Relaxed surfaces of Al2TeGe (Pmc21)

Miller indices refer to the conventional cell with roughly a = 4.2 Å, b = 7.4 Å, c = 6.9 Å. A slab's termination, or an adsorbate's site, needn't be the most stable one. Unless it was free, the lattice is the bulk crystal's, which may come from another functional.

A (010) slab (8 Al, 4 Ge and 4 Te atoms), relaxed in r2SCAN+rVV10:
16
Lattice="4.2073 0 0 0 6.9302 0 0 0 26.3342" pbc="T T F"
Te 0 4.123 7.015
Al 0 6.636 7.755
Ge 2.104 0.802 8.245
Al 2.104 3.271 8.517
Al 2.104 6.674 10.509
Ge 2.104 4.232 10.781
Al 0 3.514 11.764
Te 0 0.774 11.936
Te 0 4.239 14.398
Al 0 0.049 14.57
Ge 2.104 0.767 15.553
Al 2.104 3.209 15.825
Al 2.104 6.737 17.817
Ge 2.104 4.267 18.089
Al 0 3.171 18.579
Te 0 0.658 19.319

A (113) slab (24 Al, 12 Ge and 12 Te atoms), relaxed in r2SCAN+rVV10 with the first 16 atoms held:
48
Lattice="8.3978 0 0 2.0744 12.9364 0 0 0 24.6423" pbc="T T F"
Te 2.102 6.602 11.031
Ge 6.323 6.607 11.047
Al 8.183 2.106 11.078
Te 2.08 0.63 11.346
Ge 6.257 0.614 11.348
Al 4.354 2.133 11.435
Al 2.289 9.291 11.532
Al 6.118 8.956 11.66
Al 6.076 5.181 13.028
Ge 4.215 9.682 12.997
Te 8.392 9.677 12.982
Ge 4.149 3.688 13.299
Te 8.37 3.705 13.297
Al 2.246 5.207 13.386
Al 8.579 12.365 13.483
Al 4.01 12.031 13.611
Ge 2.722 0.224 6.854
Te 5.513 0.344 7.131
Ge 4.111 7.113 7.138
Te 8.459 7.314 7.38
Al 6.059 8.246 8.003
Al 2.395 8.613 8.034
Al 1.954 2.207 8.121
Al 6.262 2.237 8.754
Ge 8.382 3.437 8.98
Al 4.071 12.049 9.024
Te 4.043 3.619 9.164
Ge 2.084 10.614 9.374
Al 8.461 12.011 9.385
Al 4.369 6.369 9.508
Te 6.26 10.48 9.48
Al 8.217 5.855 9.643
Te 6.287 12.775 14.878
Ge 2.113 12.853 14.902
Al 3.998 8.288 14.998
Ge 2.015 6.843 15.215
Te 6.3 6.815 15.227
Al 8.538 8.383 15.527
Al 4.367 2.55 15.559
Al 8.149 2.254 15.707
Al 1.795 11.036 16.493
Al 3.02 5.128 16.576
Al 6.557 10.749 16.651
Al 5.586 4.705 16.819
Te 2.05 2.73 17.014
Ge 6.266 2.47 17.257
Te 4.155 9.806 17.254
Ge 8.482 9.676 17.638

A (110) slab (12 Al, 6 Ge and 6 Te atoms), relaxed in r2SCAN+rVV10:
24
Lattice="6.9302 0 0 0 8.3978 0 0 0 22.9423" pbc="T T F"
Ge 0.579 8.319 6.794
Te 0.712 4.192 7.115
Al 2.759 0.203 7.732
Al 3.145 3.996 7.936
Al 6.816 1.817 8.215
Ge 4.326 1.977 8.421
Te 4.271 6.334 8.424
Al 0.198 6.541 8.46
Al 3.536 1.922 10.786
Te 0.789 2.091 10.847
Ge 0.806 6.267 10.82
Al 3.25 6.495 11.003
Al 6.715 8.193 11.939
Ge 4.271 0.023 12.123
Te 4.254 4.199 12.095
Al 0.071 4.368 12.156
Ge 0.861 4.313 14.521
Al 3.663 8.147 14.483
Te 0.806 8.353 14.518
Al 3.351 4.473 14.727
Al 6.611 2.294 15.006
Al 6.224 6.087 15.21
Te 4.177 2.098 15.827
Ge 4.044 6.369 16.148

A (120) slab (16 Al, 8 Ge and 8 Te atoms), relaxed in r2SCAN+rVV10:
32
Lattice="6.9302 0 0 0 11.1187 0 0 0 24.4108" pbc="T T F"
Ge 0.663 0.884 6.747
Te 4.221 9.5 7.565
Al 2.861 0.704 7.746
Al 6.81 10.109 8.038
Te 0.7 4.788 8.387
Al 6.809 2.181 8.688
Ge 4.331 2.276 8.943
Al 3.14 4.327 9.119
Ge 0.773 8.685 9.816
Al 3.219 8.956 9.996
Te 4.236 6.39 10.374
Al 0.08 6.419 10.459
Al 3.544 1.45 11.16
Te 0.791 1.571 11.277
Al 6.692 10.136 11.54
Ge 4.248 10.306 11.781
Ge 0.783 5.563 12.63
Al 3.227 5.734 12.871
Te 4.256 3.18 13.134
Al 0.079 3.301 13.251
Te 0.771 9.479 14.037
Al 3.545 9.451 13.952
Al 6.684 6.913 14.415
Ge 4.238 7.184 14.595
Al 6.605 0.424 15.292
Ge 0.866 2.475 15.467
Al 3.344 2.57 15.723
Te 4.165 11.081 16.024
Al 3.345 5.761 16.372
Al 6.326 4.047 16.665
Te 0.756 6.37 16.846
Ge 4.128 3.866 17.664

A (013) slab (20 Al, 10 Ge and 10 Te atoms), relaxed in r2SCAN+rVV10 with the first 15 atoms held:
40
Lattice="4.2073 0 0 0 22.8786 0 0 0 24.9126" pbc="T T F"
Ge 2.104 15.271 10.435
Al 2.104 22.664 10.643
Te 0 1.459 11.178
Te 0 11.781 11.533
Al 0 9.056 11.634
Al 0 19.695 11.888
Al 2.104 5.912 12.331
Ge 2.104 20.854 12.296
Ge 2.104 8.345 12.636
Al 2.104 15.737 12.844
Te 0 17.411 13.38
Te 0 4.855 13.735
Al 0 2.129 13.835
Al 0 12.768 14.09
Ge 2.104 13.928 14.498
Te 0 2.726 7.106
Ge 2.104 12.444 7.527
Al 0 11.344 8.02
Al 0 0.41 8.135
Ge 2.104 22.028 8.185
Te 0 8.628 8.817
Te 0 18.62 9.162
Al 0 3.866 9.439
Al 2.104 20.144 9.692
Al 2.104 7.382 9.938
Al 2.104 12.813 9.965
Ge 2.104 4.944 10.07
Al 0 16.338 10.497
Ge 2.104 1.265 14.741
Al 2.104 21.671 14.754
Al 2.104 8.949 15.189
Te 0 10.59 15.617
Te 0 20.714 16.055
Al 2.104 15.577 16.244
Al 0 6.099 16.312
Al 0 17.967 16.347
Al 2.104 2.597 16.755
Ge 2.104 7.174 16.867
Ge 2.104 17.49 17.611
Te 0 3.675 17.904

A (113) slab (48 Al, 24 Ge and 24 Te atoms), relaxed in r2SCAN+rVV10 with the first 36 atoms held:
96
Lattice="13.1017 0 0 -2.6593 16.5838 0 0 0 25.9637" pbc="T T F"
Al 5.504 4.935 10.903
Al 4.175 13.227 10.903
Al 5.78 1.101 11.031
Al 4.45 9.393 11.031
Al 2.046 0.545 12.399
Ge 6.195 3.095 12.368
Te 5.522 7.261 12.353
Al 0.716 8.837 12.399
Ge 4.866 11.387 12.368
Te 4.193 15.553 12.353
Ge 0.267 2.211 12.67
Te -0.378 6.338 12.667
Ge -1.062 10.503 12.67
Te -1.708 14.63 12.667
Al 1.466 4.33 12.757
Al 0.136 12.622 12.757
Al 8.206 7.503 12.854
Al 6.877 15.795 12.854
Al 8.482 3.669 12.982
Al 7.152 11.961 12.982
Te 9.554 1.537 14.303
Al 4.748 3.113 14.35
Ge 8.897 5.663 14.319
Te 8.224 9.829 14.303
Al 3.418 11.405 14.35
Ge 7.568 13.955 14.319
Te 3.653 0.614 14.618
Ge 2.969 4.779 14.62
Te 2.324 8.906 14.618
Ge 1.64 13.071 14.62
Al 4.168 6.898 14.707
Al 2.838 15.19 14.707
Al 12.238 1.779 14.804
Al 10.908 10.071 14.804
Al 11.184 6.237 14.932
Al 9.855 14.529 14.932
Al 11.091 4.305 8.099
Ge -1.029 6.624 8.058
Ge -2.019 13.937 8.181
Te -0.206 2.118 8.338
Te -1.463 11.17 8.447
Ge 4.901 13.662 8.535
Ge 6.487 5.236 8.601
Al 8.511 3.759 8.739
Te 5.848 9.404 8.736
Te 7.356 1.234 8.793
Al 1.003 6.806 9.339
Al 6.357 11.926 9.336
Al 7.517 7.282 9.351
Al -0.197 15.032 9.436
Al 6.12 15.626 9.352
Al 1.837 2.364 9.943
Al 0.589 10.687 9.973
Ge 3.429 0.544 10.326
Ge 2.099 8.806 10.332
Al 9.849 14.47 10.336
Te 2.716 4.825 10.382
Al 11.176 6.394 10.37
Te 1.486 13.139 10.483
Ge 9.376 7.997 10.742
Al 10.528 10.151 10.715
Ge 8.075 16.14 10.714
Al 11.825 1.72 10.775
Te 8.649 12.072 10.784
Te 10.168 3.825 10.968
Ge 11.682 8.239 16.238
Te 10.94 12.407 16.227
Te 12.41 4.081 16.266
Al 7.448 5.64 16.303
Al 6.15 13.958 16.309
Ge 10.187 16.55 16.308
Te 5.079 11.443 16.547
Ge 4.421 15.714 16.519
Ge 5.72 7.374 16.57
Al 2.103 0.02 16.69
Te 6.162 3.22 16.662
Al 6.979 9.46 16.843
Al 8.172 1.293 16.864
Al 2.251 4.467 16.921
Al 0.556 12.595 16.865
Al 0.847 8.875 17.019
Al 9.839 8.239 17.829
Al 2.92 14.373 17.814
Al 10.348 3.542 17.904
Al 8.35 16.518 17.927
Al 4.269 6.1 18.035
Al 8.985 11.786 17.995
Al 2.892 11.784 18.112
Te 1.695 6.689 18.383
Te 0.386 14.968 18.433
Ge 4.097 3.618 18.552
Te 8.998 5.725 18.554
Ge 0.798 10.759 18.614
Te 7.613 13.992 18.62
Ge 9.473 1.542 18.961
Ge 8.225 9.72 18.976

A (012) slab (16 Al, 8 Ge and 8 Te atoms), relaxed in r2SCAN+rVV10 with the first 12 atoms held:
32
Lattice="4.2073 0 0 0 16.1033 0 0 0 25.9665" pbc="T T F"
Te 0 4.702 10.988
Al 0 2.016 11.46
Al 2.104 8.8 11.746
Te 0 10.531 12.047
Ge 2.104 1.449 12.551
Al 2.104 15.1 12.581
Al 0 6.029 13.386
Ge 2.104 7.233 13.632
Te 0 14.245 14.116
Al 0 11.559 14.588
Al 2.104 2.24 14.874
Te 0 3.971 15.175
Ge 2.104 4.748 6.952
Al 0 3.758 7.527
Te 0 11.376 7.739
Te 0 1.112 8.817
Al 0 9.026 8.758
Al 2.104 5.526 9.323
Ge 2.104 7.978 9.414
Al 2.104 15.798 9.662
Al 0 12.47 10.061
Ge 2.104 13.615 10.618
Ge 2.104 10.784 15.603
Al 2.104 8.265 15.872
Al 0 15.582 16.55
Ge 2.104 0.682 16.785
Te 0 7.662 17.426
Al 2.104 12.322 17.417
Al 0 4.956 17.917
Al 2.104 2.623 18.272
Te 0 13.591 18.466
Ge 2.104 4.701 19.329

A (112) slab (40 Al, 20 Ge and 20 Te atoms), relaxed in r2SCAN+rVV10 with the first 32 atoms held:
80
Lattice="10.8881 0 0 4.4368 15.5072 0 0 0 26.8269" pbc="T T F"
Al 1.649 0.918 11.323
Ge 10.397 2.114 11.299
Te 8.807 5.977 11.3
Al 9.311 8.672 11.323
Ge 7.171 9.868 11.299
Te 5.582 13.731 11.3
Al 11.026 4.437 11.679
Al 7.8 12.191 11.679
Te 6.619 0.477 12.15
Ge 5.016 4.334 12.167
Te 3.393 8.23 12.15
Ge 12.679 12.088 12.167
Al 9.036 1.28 13.163
Al 6.955 5.363 13.224
Al 5.81 9.034 13.163
Al 14.618 13.116 13.224
Te 2.77 1.183 13.81
Al 3.274 3.877 13.833
Ge 12.022 5.073 13.809
Te 10.433 8.937 13.81
Al 10.937 11.631 13.833
Ge 8.797 12.827 13.809
Al 12.652 7.396 14.189
Al 9.426 15.15 14.189
Te 8.245 3.436 14.66
Ge 6.642 7.294 14.677
Te 5.019 11.189 14.66
Ge 14.304 15.047 14.677
Al 0.918 0.568 15.734
Al 10.662 4.24 15.674
Al 8.581 8.322 15.734
Al 7.436 11.993 15.674
Ge 9.545 5.596 6.867
Te 10.569 3.04 7.179
Ge 13.139 14.758 8.402
Al 10.784 6.983 8.496
Te 4.02 10.952 8.576
Te 6.956 3.015 8.697
Al 7.861 5.545 8.748
Al 6.975 14.617 8.736
Al 4.444 13.673 8.772
Al 6.341 9.676 8.888
Al 8.831 10.5 8.909
Al 9.213 1.572 9.116
Al 1.413 2.889 9.096
Ge 6.062 7.262 9.209
Ge 3.291 1.37 9.498
Ge 10.945 9.247 9.491
Te 9.19 13.115 9.508
Te 1.849 5.468 9.697
Al 13.06 10.257 10.544
Al 12.24 13.958 10.551
Al 5.295 2.407 10.656
Al 4.32 6.172 10.701
Ge 2.827 8.022 16.271
Te 12.144 11.756 16.318
Ge 5.975 0.154 16.391
Te 4.362 4.108 16.36
Al 4.944 6.795 16.376
Al 12.603 14.512 16.382
Al 6.604 2.503 16.931
Al 3.518 10.313 16.859
Te 9.817 6.364 17.12
Te 6.628 14.192 17.145
Ge 8.312 10.316 17.234
Ge 11.562 2.5 17.277
Al 2.059 4.428 17.848
Al 9.357 13.919 17.806
Al 12.405 7.023 18.088
Al 9.444 2.03 18.389
Al 6.266 9.791 18.432
Al 10.723 10.64 18.425
Al 7.773 5.24 18.466
Al 4.645 12.958 18.456
Te 5.908 7.057 18.911
Te 13.642 14.817 18.863
Ge 7.353 2.985 19.245
Ge 4.145 10.738 19.244
Ge 8.888 11.948 19.307
Te 11.635 8.708 19.884
